Relaxed structures from a DFT study of interstitial Ti in SiC (P63mc)

They can include metastable forms and reference structures, such as a clean host or a free molecule. Learned potentials proposed many of the starting structures, and made any amorphous part.

A periodic cell (C48Si48Ti, charge -2), relaxed in HSE06:
97
Lattice="0 0 10.0772 9.2335 5.3309 0 0 10.6619 0" pbc="T T T"
Si 1.541 2.654 0.036
Si 3.082 5.319 0.017
Si 6.165 5.34 0.016
Si 4.606 7.999 0.017
Si 9.231 10.65 0.017
Si 0.011 10.667 0.032
Si 3.07 10.667 0.036
Si 6.148 10.67 0.017
Si 7.708 13.33 0.016
C 4.715 2.722 1.832
C 1.536 7.89 1.835
C 7.603 8.046 1.837
C 1.546 2.671 1.937
C 3.086 5.315 1.903
C 6.167 5.345 1.902
C 4.599 7.997 1.902
C 9.227 10.644 1.903
C 3.087 10.664 1.938
C 6.147 10.675 1.903
C 7.713 13.328 1.902
C 9.224 15.986 1.934
Si 4.64 4.463 2.54
Si 3.081 7.079 2.539
Si 6.123 7.118 2.539
Si 9.05 7.2 2.509
Si 1.525 9.566 2.51
Si 7.671 9.79 2.539
Si 6.185 12.447 2.54
Si 9.226 12.404 2.539
Si 3.267 12.546 2.517
Si 1.539 4.427 2.56
Si 7.701 4.445 2.559
Si 4.604 9.78 2.56
Ti 1.541 0.89 3.505
C 3.254 1.879 4.4
C 1.54 4.431 4.439
C 7.697 4.443 4.442
C 4.656 4.466 4.428
C 0.002 7.063 4.428
C 3.075 7.068 4.427
C 6.118 7.132 4.428
C 9.067 7.188 4.404
C 1.522 9.587 4.402
C 4.607 9.779 4.438
C 7.659 9.79 4.427
C 6.196 12.46 4.429
Si 3.092 5.3 5.045
Si 6.175 5.36 5.047
Si 4.583 8.003 5.044
Si 9.222 10.628 5.045
Si 6.137 10.688 5.045
Si 7.73 13.328 5.047
Si 1.55 2.626 5.062
Si 4.67 2.696 5.062
Si 1.537 7.943 5.057
Si 7.648 8.021 5.057
Si 0.019 10.671 5.069
Si 3.048 10.691 5.061
C 1.54 2.67 6.946
C 3.087 5.319 6.936
C 6.162 5.342 6.939
C 4.603 7.994 6.936
C 9.225 10.65 6.936
C 3.082 10.659 6.946
C 6.15 10.675 6.935
C 7.707 13.326 6.939
C 4.641 2.679 6.962
C 9.228 5.327 6.951
C 1.539 7.967 6.957
C 7.67 8.011 6.956
Si 1.54 0.888 7.528
Si 3.082 3.55 7.563
Si 1.542 6.19 7.562
Si 4.617 6.22 7.561
Si 7.698 6.226 7.563
Si 0.008 8.882 7.563
Si 3.074 8.885 7.563
Si 6.132 8.901 7.562
Si 9.232 8.88 7.563
Si 7.695 11.549 7.561
Si 4.616 11.554 7.563
Si 6.179 14.228 7.564
C 6.187 3.571 9.45
C 6.13 8.902 9.45
C 3.083 3.548 9.467
C 1.542 6.187 9.45
C 4.619 6.22 9.465
C 7.701 6.225 9.466
C 0.008 8.886 9.465
C 3.072 8.886 9.467
C 9.232 8.877 9.467
C 1.541 11.55 9.465
C 4.615 11.557 9.467
C 7.697 11.551 9.465
Si 4.647 2.682 10.047
Si 1.539 7.964 10.048
Si 7.667 8.012 10.049

A periodic cell (C48Si48Ti, charge +4), relaxed in DD-RSH-CAM:
97
Lattice="0 0 10.0772 9.2335 5.3309 0 0 10.6619 0" pbc="T T T"
Si 3.082 5.342 -0.001
Si 6.158 10.675 -0.001
Si 9.229 10.673 -0.001
Si 7.695 13.334 -0.001
C 4.711 2.73 1.847
C 1.538 7.896 1.848
C 7.597 8.061 1.848
C 0.021 0.022 1.915
C 1.537 2.647 1.914
C 3.083 5.321 1.892
C 6.17 5.354 1.892
C 4.596 8.01 1.892
C 3.053 10.684 1.913
C 6.141 10.686 1.892
C 9.227 10.651 1.892
C 7.713 13.343 1.892
Si 3.233 1.877 2.319
Si 9.073 7.207 2.321
Si 1.536 9.6 2.323
Si 7.676 4.442 2.535
Si 1.537 4.47 2.535
Si 4.634 4.484 2.523
Si 3.095 7.084 2.523
Si 6.114 7.117 2.524
Si 4.631 9.773 2.535
Si 7.673 9.816 2.524
Si 6.191 12.448 2.523
Si 9.212 12.414 2.524
Ti 1.538 0.899 3.592
C 3.079 1.789 4.416
C 7.657 4.431 4.421
C 1.538 4.493 4.422
C 4.606 4.451 4.412
C 3.082 7.127 4.413
C 6.158 7.109 4.414
C 9.229 7.119 4.411
C 1.538 9.779 4.412
C 4.652 9.762 4.422
C 7.704 9.783 4.414
C 6.148 12.44 4.411
C 9.227 12.456 4.413
Si 4.659 2.7 5.062
Si 6.133 5.342 5.058
Si 3.09 5.359 5.058
Si 1.538 7.955 5.062
Si 4.625 7.985 5.058
Si 7.65 8.031 5.062
Si 6.178 10.674 5.058
Si 9.22 10.689 5.059
Si 7.684 13.317 5.058
Si 1.539 2.826 5.156
Si 9.102 5.264 5.155
Si 3.208 10.597 5.155
C 4.613 2.673 6.934
C 3.081 5.341 6.933
C 6.152 5.343 6.933
C 1.538 8.01 6.934
C 4.615 8.002 6.933
C 7.697 8.004 6.934
C 6.158 10.674 6.933
C 9.229 10.672 6.934
C 7.695 13.333 6.933
C 1.538 2.683 6.972
C 9.225 5.336 6.972
C 3.084 10.667 6.972
Si 1.539 0.898 7.567
Si 3.095 3.58 7.579
Si 6.167 3.57 7.558
Si 1.539 6.217 7.558
Si 4.617 6.229 7.572
Si 7.672 6.235 7.579
Si 3.084 8.872 7.579
Si 6.145 8.901 7.557
Si 9.217 8.911 7.579
Si 4.64 11.566 7.578
Si 7.695 11.56 7.572
Si 9.227 14.202 7.579
C 6.176 3.575 9.443
C 1.54 6.208 9.443
C 6.137 8.906 9.443
C 1.54 0.899 9.45
C 3.084 3.563 9.468
C 4.618 6.23 9.463
C 7.693 6.236 9.468
C 0.005 8.89 9.468
C 3.074 8.891 9.467
C 9.228 8.893 9.468
C 4.619 11.567 9.467
C 7.696 11.561 9.463
Si 0.001 0.011 10.039
Si 1.539 2.673 10.039
Si 4.649 2.694 10.026
Si 1.539 7.969 10.027
Si 7.662 8.025 10.027
Si 3.076 10.673 10.039
Si 6.153 5.344 10.076
Si 4.615 8.002 10.076

A periodic cell (C48Si48Ti, charge +3, net moment 1 μB), relaxed in DD-RSH-CAM:
97
Lattice="0 0 10.0772 9.2335 5.3309 0 0 10.6619 0" pbc="T T T"
Si 3.081 5.339 -0.001
Si 6.156 5.345 -0.001
Si 4.613 8.002 0
Si 6.156 10.675 -0.001
Si 9.228 10.671 0
Si 7.698 13.336 -0.001
C 4.718 2.734 1.84
C 1.535 7.889 1.844
C 7.591 8.062 1.844
C 0.024 0.024 1.916
C 1.529 2.661 1.908
C 3.083 5.319 1.893
C 6.171 5.354 1.892
C 4.594 8.005 1.892
C 3.061 10.67 1.908
C 6.139 10.687 1.892
C 9.221 10.652 1.892
C 7.713 13.344 1.892
Si 3.243 1.883 2.321
Si 9.054 7.222 2.389
Si 1.539 9.577 2.388
Si 7.685 4.447 2.537
Si 1.532 4.467 2.535
Si 4.637 4.484 2.525
Si 3.091 7.08 2.527
Si 6.112 7.117 2.526
Si 4.626 9.771 2.535
Si 7.668 9.815 2.527
Si 9.211 12.412 2.526
Si 6.192 12.451 2.525
Ti 1.597 0.933 3.498
C 3.1 1.801 4.432
C 7.67 4.438 4.423
C 1.536 4.489 4.423
C 4.611 4.45 4.414
C 3.078 7.118 4.416
C 6.153 7.112 4.415
C 9.2 7.125 4.422
C 1.528 9.751 4.422
C 4.646 9.763 4.423
C 7.695 9.784 4.416
C 6.151 12.445 4.414
C 9.227 12.451 4.414
Si 4.657 2.699 5.068
Si 1.515 2.803 5.138
Si 6.143 5.343 5.054
Si 9.144 5.289 5.122
Si 3.089 5.352 5.055
Si 1.535 7.966 5.06
Si 4.621 7.985 5.055
Si 7.657 8.024 5.06
Si 3.176 10.588 5.138
Si 6.171 10.675 5.055
Si 9.217 10.686 5.055
Si 7.69 13.325 5.054
C 4.618 2.676 6.94
C 3.081 5.339 6.933
C 6.155 5.344 6.932
C 1.539 8.003 6.937
C 4.614 8.001 6.933
C 7.692 8.007 6.937
C 6.156 10.676 6.933
C 9.228 10.671 6.933
C 7.697 13.335 6.932
C 1.536 2.683 6.967
C 9.229 5.338 6.96
C 3.083 10.665 6.967
Si 1.536 0.896 7.567
Si 3.091 3.576 7.575
Si 6.169 3.571 7.558
Si 1.539 6.216 7.557
Si 4.618 6.228 7.569
Si 7.681 6.234 7.573
Si 3.081 8.873 7.577
Si 6.144 8.901 7.557
Si 9.216 8.908 7.577
Si 4.634 11.565 7.575
Si 7.694 11.562 7.569
Si 9.231 14.211 7.573
C 6.178 3.576 9.442
C 1.539 6.207 9.444
C 6.136 8.906 9.444
C 1.541 0.899 9.455
C 3.083 3.562 9.465
C 4.618 6.228 9.462
C 7.696 6.235 9.466
C 0.006 8.893 9.466
C 3.074 8.889 9.466
C 9.227 8.894 9.466
C 4.618 11.565 9.465
C 7.694 11.561 9.462
Si 4.649 2.694 10.023
Si 1.537 7.971 10.031
Si 7.663 8.022 10.031
Si 0.004 0.012 10.059
Si 1.535 2.674 10.051
Si 3.075 10.669 10.051

A periodic cell (C48Si48Ti, charge +2, net moment 2 μB), relaxed in DD-RSH-CAM:
97
Lattice="0 0 10.0772 9.2335 5.3309 0 0 10.6619 0" pbc="T T T"
C 1.529 7.875 1.844
C 7.586 8.046 1.844
C 4.709 13.379 1.842
C 1.53 2.658 1.897
C 3.077 5.306 1.89
C 6.159 5.339 1.89
C 4.588 7.99 1.89
C 9.215 10.637 1.89
C 3.068 10.655 1.897
C 6.135 10.671 1.89
C 7.705 13.324 1.89
C 9.227 15.987 1.899
Si 9.045 7.201 2.406
Si 1.527 9.562 2.405
Si 3.244 12.533 2.387
Si 1.528 4.445 2.53
Si 4.629 4.467 2.526
Si 3.083 7.065 2.526
Si 6.106 7.104 2.526
Si 4.615 9.761 2.53
Si 7.662 9.797 2.526
Si 6.184 12.435 2.526
Si 9.206 12.396 2.526
Si 7.676 15.092 2.53
Ti 1.534 11.546 3.411
C 4.608 4.436 4.415
C 1.528 4.462 4.419
C 3.069 7.098 4.416
C 6.142 7.1 4.416
C 9.181 7.122 4.444
C 1.526 9.72 4.444
C 4.63 9.752 4.419
C 7.683 9.768 4.416
C 6.147 12.432 4.415
C 9.222 12.429 4.416
C 3.105 12.453 4.449
C 7.661 15.083 4.419
Si 3.079 5.33 5.048
Si 6.136 5.329 5.048
Si 4.608 7.977 5.048
Si 6.157 10.66 5.048
Si 9.214 10.661 5.048
Si 7.684 13.309 5.048
Si 1.53 2.751 5.109
Si 1.529 7.956 5.062
Si 7.656 8.006 5.062
Si 3.149 10.609 5.109
Si 4.636 13.337 5.063
Si 9.144 15.939 5.108
C 3.073 5.321 6.929
C 6.147 5.328 6.93
C 1.53 7.982 6.94
C 4.604 7.987 6.93
C 7.679 7.993 6.94
C 6.147 10.66 6.929
C 9.221 10.652 6.93
C 4.614 13.324 6.94
C 7.69 13.318 6.93
C 1.53 2.666 6.957
C 3.075 10.651 6.957
C 9.22 15.983 6.956
Si 3.081 3.555 7.57
Si 1.531 6.198 7.556
Si 4.609 6.213 7.564
Si 7.674 6.218 7.57
Si 3.071 8.864 7.57
Si 6.135 8.886 7.556
Si 9.214 8.886 7.57
Si 1.531 11.544 7.565
Si 4.621 11.549 7.57
Si 7.687 11.543 7.564
Si 6.16 14.216 7.556
Si 9.224 14.196 7.57
C 1.532 6.19 9.443
C 6.128 8.89 9.443
C 6.169 14.221 9.442
C 3.076 3.546 9.461
C 4.61 6.213 9.458
C 7.686 6.219 9.461
C 3.066 8.874 9.461
C 9.22 8.877 9.461
C 1.532 11.544 9.455
C 4.611 11.55 9.461
C 7.687 11.544 9.458
C 9.231 14.206 9.461
Si 1.531 7.957 10.033
Si 7.658 8.006 10.033
Si 4.637 13.337 10.03
Si 1.53 2.658 10.06
Si 3.074 5.321 10.076
Si 6.148 5.33 10.075
Si 4.604 7.987 10.076
Si 3.068 10.655 10.06
Si 6.147 10.661 10.076
Si 9.221 10.652 10.076
Si 7.691 13.319 10.075
Si 9.227 15.987 10.062

A periodic cell (C48Si48Ti, charge +1, net moment 3 μB), relaxed in DD-RSH-CAM:
97
Lattice="0 0 10.0772 9.2335 5.3309 0 0 10.6619 0" pbc="T T T"
Si 1.53 2.654 0.002
Si 3.073 5.318 0
Si 6.15 5.33 -0.001
Si 4.6 7.989 0
Si 9.221 10.649 0
Si 3.065 10.657 0.002
Si 6.143 10.661 0
Si 7.693 13.32 -0.001
Si 9.229 15.989 0.001
C 1.528 7.873 1.835
C 7.584 8.046 1.835
C 4.706 13.377 1.835
C 1.53 2.658 1.913
C 3.077 5.305 1.891
C 6.158 5.34 1.89
C 4.586 7.989 1.89
C 9.214 10.636 1.89
C 3.068 10.655 1.913
C 6.135 10.672 1.89
C 7.705 13.323 1.89
C 9.223 15.985 1.911
Si 9.039 7.206 2.44
Si 1.528 9.554 2.441
Si 3.252 12.538 2.448
Si 1.528 4.44 2.534
Si 4.63 4.464 2.525
Si 3.079 7.065 2.525
Si 6.106 7.106 2.525
Si 4.61 9.762 2.535
Si 7.659 9.794 2.525
Si 6.182 12.438 2.525
Si 9.209 12.395 2.525
Si 7.68 15.094 2.533
Ti 1.526 0.88 3.431
C 4.617 4.442 4.415
C 1.53 4.456 4.422
C 3.07 7.089 4.416
C 6.135 7.106 4.415
C 9.143 7.15 4.426
C 1.532 9.672 4.426
C 4.626 9.756 4.422
C 7.676 9.774 4.416
C 6.157 12.437 4.415
C 9.223 12.421 4.415
C 3.15 12.479 4.428
C 7.668 15.088 4.422
Si 3.08 5.322 5.045
Si 6.144 5.334 5.045
Si 4.602 7.981 5.044
Si 6.151 10.665 5.045
Si 9.214 10.653 5.044
Si 7.693 13.313 5.045
Si 1.531 2.719 5.087
Si 1.53 7.95 5.058
Si 7.651 8.009 5.057
Si 3.122 10.626 5.087
Si 4.643 13.34 5.06
Si 9.173 15.956 5.087
C 1.53 2.66 6.946
C 3.075 5.318 6.928
C 6.15 5.331 6.929
C 1.531 7.974 6.941
C 4.601 7.988 6.928
C 7.673 7.997 6.941
C 9.219 10.649 6.928
C 3.071 10.654 6.946
C 6.145 10.663 6.928
C 4.621 13.328 6.943
C 7.693 13.319 6.929
C 9.224 15.986 6.946
Si 3.079 3.55 7.565
Si 1.532 6.193 7.555
Si 4.609 6.213 7.561
Si 7.68 6.22 7.564
Si 3.068 8.869 7.565
Si 6.131 8.888 7.555
Si 9.216 8.881 7.565
Si 1.532 11.544 7.559
Si 4.616 11.55 7.565
Si 7.687 11.544 7.561
Si 6.164 14.218 7.556
Si 9.228 14.2 7.564
C 1.531 6.186 9.441
C 6.125 8.892 9.441
C 6.17 14.222 9.442
C 3.073 3.544 9.46
C 4.609 6.213 9.457
C 7.688 6.218 9.459
C 3.064 8.877 9.46
C 9.222 8.874 9.46
C 1.531 11.544 9.458
C 4.607 11.549 9.46
C 7.687 11.544 9.457
C 9.23 14.208 9.459
Si 1.53 7.957 10.033
Si 7.657 8.005 10.033
Si 4.635 13.336 10.034

A periodic cell (C48Si48Ti, net moment 2 μB), relaxed in DD-RSH-CAM:
97
Lattice="0 0 10.0772 9.2335 5.3309 0 0 10.6619 0" pbc="T T T"
Si 0.009 0.005 0.011
Si 1.535 2.661 0.006
Si 3.073 10.66 0.005
C 4.699 2.713 1.834
C 1.53 7.877 1.826
C 7.587 8.049 1.827
C 0.005 0.003 1.918
C 1.528 2.675 1.914
C 3.082 5.31 1.888
C 6.165 5.339 1.885
C 4.596 7.989 1.885
C 3.083 10.647 1.914
C 9.217 10.647 1.886
C 6.141 10.676 1.887
C 7.707 13.331 1.885
Si 1.528 4.446 2.534
Si 7.695 4.443 2.529
Si 4.634 4.463 2.522
Si 3.082 7.071 2.523
Si 6.115 7.108 2.518
Si 9.052 7.241 2.46
Si 1.566 9.55 2.462
Si 4.615 9.762 2.535
Si 7.665 9.796 2.523
Si 6.182 12.444 2.522
Si 9.213 12.404 2.518
Si 3.242 12.53 2.462
Ti 1.525 0.881 3.443
C 4.632 4.445 4.411
C 7.688 4.438 4.414
C 1.539 4.467 4.419
C 3.081 7.083 4.414
C 6.141 7.114 4.408
C 9.135 7.194 4.417
C 1.567 9.646 4.417
C 4.64 9.761 4.419
C 7.675 9.789 4.413
C 9.232 12.423 4.408
C 3.159 12.483 4.429
C 6.166 12.451 4.412
Si 3.094 5.323 5.039
Si 6.163 5.342 5.036
Si 4.608 7.986 5.036
Si 7.657 8.019 5.05
Si 6.157 10.68 5.039
Si 9.22 10.658 5.036
Si 7.709 13.328 5.036
Si 1.53 2.723 5.071
Si 4.648 2.683 5.055
Si 9.21 5.319 5.054
Si 1.54 7.953 5.05
Si 3.126 10.625 5.073
C 0.005 0.003 6.928
C 1.536 2.669 6.938
C 4.629 2.672 6.942
C 3.085 5.32 6.925
C 6.16 5.337 6.923
C 1.541 7.974 6.939
C 4.609 7.992 6.923
C 7.676 8.009 6.938
C 3.08 10.657 6.939
C 6.151 10.673 6.925
C 9.226 10.656 6.923
C 7.703 13.327 6.923
Si 1.541 0.889 7.547
Si 3.084 3.554 7.56
Si 6.173 3.563 7.55
Si 1.542 6.197 7.551
Si 4.619 6.218 7.554
Si 7.696 6.226 7.55
Si 0.007 8.882 7.55
Si 3.076 8.873 7.559
Si 6.138 8.898 7.55
Si 9.223 8.888 7.558
Si 4.621 11.555 7.56
Si 7.695 11.552 7.554
C 6.176 3.566 9.437
C 1.54 6.191 9.436
C 6.131 8.899 9.436
C 1.543 0.89 9.455
C 3.08 3.549 9.457
C 4.619 6.218 9.451
C 7.7 6.223 9.451
C 0.006 8.888 9.451
C 3.072 8.881 9.455
C 9.228 8.881 9.455
C 4.615 11.554 9.457
C 7.695 11.552 9.451
Si 4.64 2.679 10.034
Si 1.535 7.963 10.03
Si 7.663 8.01 10.03
Si 3.08 5.323 10.076
Si 6.161 5.336 10.073
Si 4.609 7.993 10.075
Si 6.151 10.668 10.076
Si 9.227 10.655 10.075
Si 7.702 13.329 10.073

A periodic cell (C48Si48Ti, charge -1, net moment 1 μB), relaxed in DD-RSH-CAM:
97
Lattice="0 0 10.0772 9.2335 5.3309 0 0 10.6619 0" pbc="T T T"
Si 0.007 0.004 0.012
Si 1.539 2.658 0.016
Si 3.073 10.664 0.015
Si 6.151 10.668 -0.001
C 4.709 2.718 1.833
C 1.536 7.896 1.831
C 7.606 8.044 1.831
C 1.545 2.676 1.918
C 3.085 5.318 1.886
C 6.164 5.343 1.885
C 9.221 5.323 1.912
C 4.601 7.993 1.885
C 9.224 10.648 1.885
C 3.093 10.659 1.918
C 6.15 10.674 1.886
C 7.71 13.328 1.885
Si 1.536 4.439 2.532
Si 7.693 4.442 2.532
Si 4.636 4.468 2.523
Si 3.083 7.079 2.524
Si 6.122 7.113 2.522
Si 9.053 7.201 2.49
Si 1.532 9.574 2.484
Si 4.615 9.771 2.533
Si 7.673 9.792 2.524
Si 6.187 12.443 2.524
Si 9.221 12.407 2.522
Si 3.256 12.537 2.479
Ti 1.536 0.887 3.456
C 3.198 1.845 4.434
C 7.678 4.434 4.416
C 1.536 4.457 4.414
C 4.639 4.455 4.411
C 0 7.082 4.411
C 3.075 7.081 4.414
C 6.131 7.121 4.411
C 9.105 7.171 4.43
C 1.529 9.636 4.431
C 4.629 9.763 4.413
C 7.67 9.786 4.413
C 6.179 12.452 4.413
Si 1.545 2.693 5.043
Si 3.09 5.314 5.034
Si 6.161 5.35 5.033
Si 4.598 7.991 5.032
Si 9.22 10.647 5.032
Si 3.108 10.652 5.042
Si 6.149 10.681 5.034
Si 7.714 13.323 5.034
Si 4.654 2.687 5.056
Si 9.201 5.313 5.058
Si 1.536 7.956 5.051
Si 7.656 8.015 5.05
C 1.536 2.665 6.926
C 4.635 2.675 6.945
C 3.083 5.319 6.922
C 6.158 5.338 6.923
C 9.231 5.33 6.933
C 1.538 7.97 6.942
C 4.604 7.994 6.922
C 7.67 8.009 6.942
C 3.078 10.659 6.926
C 6.148 10.672 6.922
C 9.226 10.652 6.922
C 7.703 13.326 6.923
Si 3.081 3.549 7.55
Si 1.54 6.194 7.549
Si 4.616 6.219 7.549
Si 6.134 8.898 7.55
Si 1.54 11.55 7.536
Si 7.694 11.549 7.549
Si 7.694 6.227 7.55
Si 0.007 8.88 7.55
Si 3.073 8.88 7.552
Si 9.227 8.881 7.551
Si 4.616 11.554 7.551
Si 6.174 14.225 7.55
C 6.179 3.567 9.438
C 1.54 6.193 9.438
C 4.618 6.22 9.449
C 6.134 8.899 9.438
C 7.696 11.55 9.449
C 3.08 3.549 9.453
C 7.699 6.223 9.45
C 0.006 8.886 9.45
C 3.073 8.885 9.453
C 9.232 8.879 9.453
C 1.542 11.55 9.453
C 4.615 11.555 9.453
Si 4.641 2.679 10.035
Si 1.538 7.968 10.035
Si 7.669 8.009 10.036
Si 3.081 5.322 10.076
Si 6.161 5.338 10.075
Si 4.608 7.997 10.076
Si 9.23 10.653 10.076
Si 7.704 13.328 10.074

A periodic cell (C48Si48Ti, charge -2), relaxed in DD-RSH-CAM:
97
Lattice="0 0 10.0772 9.2335 5.3309 0 0 10.6619 0" pbc="T T T"
Si 1.541 2.654 0.035
Si 3.082 5.32 0.017
Si 6.165 5.34 0.016
Si 4.606 7.999 0.016
Si 0.011 10.667 0.031
Si 3.07 10.668 0.036
Si 6.149 10.67 0.017
Si 9.231 10.65 0.016
Si 7.707 13.33 0.016
C 4.716 2.723 1.831
C 1.536 7.89 1.835
C 7.603 8.046 1.836
C 1.547 2.67 1.939
C 3.085 5.316 1.903
C 6.166 5.344 1.903
C 4.599 7.998 1.902
C 9.227 10.644 1.903
C 3.086 10.665 1.94
C 6.147 10.674 1.903
C 7.712 13.328 1.903
C 9.224 15.986 1.935
Si 4.639 4.463 2.54
Si 3.081 7.08 2.538
Si 6.123 7.117 2.539
Si 9.048 7.2 2.507
Si 1.524 9.564 2.507
Si 7.672 9.789 2.538
Si 6.184 12.447 2.54
Si 9.225 12.404 2.539
Si 3.27 12.548 2.516
Si 1.539 4.427 2.56
Si 7.7 4.445 2.559
Si 4.604 9.78 2.56
Ti 1.54 0.89 3.507
C 3.249 1.876 4.401
C 1.54 4.434 4.439
C 7.694 4.442 4.443
C 4.654 4.464 4.429
C 0.003 7.065 4.428
C 3.074 7.071 4.427
C 6.12 7.131 4.428
C 9.073 7.185 4.405
C 1.523 9.594 4.403
C 4.609 9.778 4.438
C 7.661 9.789 4.426
C 6.194 12.459 4.429
Si 3.093 5.303 5.046
Si 6.173 5.359 5.048
Si 4.585 8.002 5.044
Si 9.222 10.63 5.045
Si 6.139 10.688 5.045
Si 7.728 13.327 5.048
Si 1.552 2.633 5.064
Si 4.668 2.694 5.061
Si 1.537 7.946 5.056
Si 7.651 8.019 5.055
Si 0.012 10.667 5.073
Si 3.054 10.688 5.063
C 1.539 2.67 6.946
C 3.087 5.319 6.935
C 6.161 5.341 6.939
C 4.603 7.994 6.935
C 9.225 10.65 6.936
C 3.082 10.659 6.946
C 6.15 10.675 6.935
C 7.707 13.325 6.939
C 4.64 2.678 6.961
C 9.227 5.327 6.952
C 1.539 7.968 6.956
C 7.671 8.01 6.955
Si 1.54 0.888 7.526
Si 3.082 3.551 7.563
Si 1.542 6.19 7.562
Si 4.617 6.22 7.561
Si 7.697 6.226 7.564
Si 0.008 8.882 7.564
Si 3.075 8.884 7.564
Si 6.132 8.901 7.561
Si 9.232 8.881 7.564
Si 7.695 11.549 7.561
Si 4.616 11.554 7.563
Si 6.179 14.228 7.564
C 6.187 3.571 9.449
C 1.542 6.188 9.449
C 6.13 8.902 9.449
C 3.083 3.548 9.468
C 4.62 6.221 9.465
C 7.701 6.225 9.466
C 0.008 8.886 9.466
C 3.072 8.886 9.467
C 9.232 8.877 9.468
C 1.541 11.55 9.464
C 4.615 11.557 9.468
C 7.697 11.551 9.465
Si 4.647 2.683 10.046
Si 1.539 7.964 10.047
Si 7.667 8.012 10.048

A periodic cell (C48Si48Ti, charge +3, atomic moments summing to 0.7 μB), relaxed in r2SCAN:
97
Lattice="0 0 10.0772 9.2335 5.3309 0 0 10.6619 0" pbc="T T T"
Si 3.076 5.325 0
Si 6.148 5.329 -0.001
Si 4.605 7.989 0
Si 6.148 10.661 0
Si 9.223 10.654 -0.001
Si 7.691 13.317 0
C 1.532 7.874 1.847
C 7.588 8.046 1.844
C 4.705 13.374 1.847
C 1.538 2.65 1.899
C 3.08 5.307 1.892
C 6.163 5.338 1.891
C 4.59 7.994 1.891
C 9.219 10.633 1.891
C 0.004 10.652 1.902
C 3.051 10.664 1.909
C 6.134 10.67 1.891
C 7.706 13.322 1.891
Si 9.062 7.197 2.327
Si 3.237 1.873 2.387
Si 1.528 9.565 2.378
Si 1.534 4.452 2.534
Si 4.631 4.466 2.527
Si 3.089 7.066 2.525
Si 6.108 7.103 2.526
Si 4.618 9.76 2.535
Si 7.664 9.798 2.526
Si 6.185 12.432 2.525
Si 9.206 12.394 2.527
Si 7.673 15.085 2.533
Ti 1.479 0.917 3.5
C 4.609 4.44 4.415
C 7.657 4.42 4.421
C 1.532 4.476 4.423
C 3.075 7.106 4.414
C 6.147 7.1 4.416
C 9.197 7.122 4.445
C 1.537 9.732 4.426
C 4.632 9.757 4.422
C 7.689 9.769 4.416
C 6.146 12.429 4.413
C 9.221 12.432 4.416
C 3.101 12.45 4.434
Si 4.647 2.682 5.064
Si 1.552 2.794 5.144
Si 3.087 5.341 5.055
Si 6.133 5.331 5.056
Si 1.531 7.947 5.061
Si 4.611 7.981 5.054
Si 7.642 8.017 5.07
Si 3.157 10.605 5.121
Si 6.159 10.661 5.054
Si 9.213 10.668 5.056
Si 7.682 13.304 5.055
Si 9.128 15.907 5.136
C 4.612 2.663 6.937
C 3.076 5.327 6.933
C 6.147 5.329 6.933
C 1.53 7.989 6.935
C 4.606 7.99 6.932
C 7.683 7.993 6.941
C 6.148 10.661 6.932
C 9.222 10.655 6.933
C 7.689 13.318 6.932
C 1.534 2.668 6.969
C 3.074 10.654 6.959
C 9.22 15.98 6.966
Si 3.09 3.564 7.577
Si 1.532 6.201 7.558
Si 4.611 6.216 7.569
Si 7.671 6.219 7.574
Si 3.073 8.865 7.572
Si 6.135 8.888 7.559
Si 9.212 8.893 7.576
Si 1.535 11.542 7.567
Si 7.686 11.544 7.569
Si 4.623 11.551 7.572
Si 6.161 14.217 7.559
Si 9.223 14.188 7.576
C 1.534 6.192 9.444
C 6.129 8.892 9.444
C 6.169 14.221 9.445
C 3.08 3.549 9.464
C 4.612 6.215 9.461
C 7.688 6.219 9.464
C 3.067 8.877 9.464
C 9.223 8.878 9.464
C 1.532 11.545 9.454
C 7.688 11.544 9.461
C 4.611 11.551 9.463
C 9.232 14.204 9.464
Si 1.535 2.66 10.048
Si 1.533 7.956 10.032
Si 7.656 8.009 10.027
Si 4.64 13.337 10.033
Si 9.228 15.985 10.049
Si 3.069 10.658 10.056
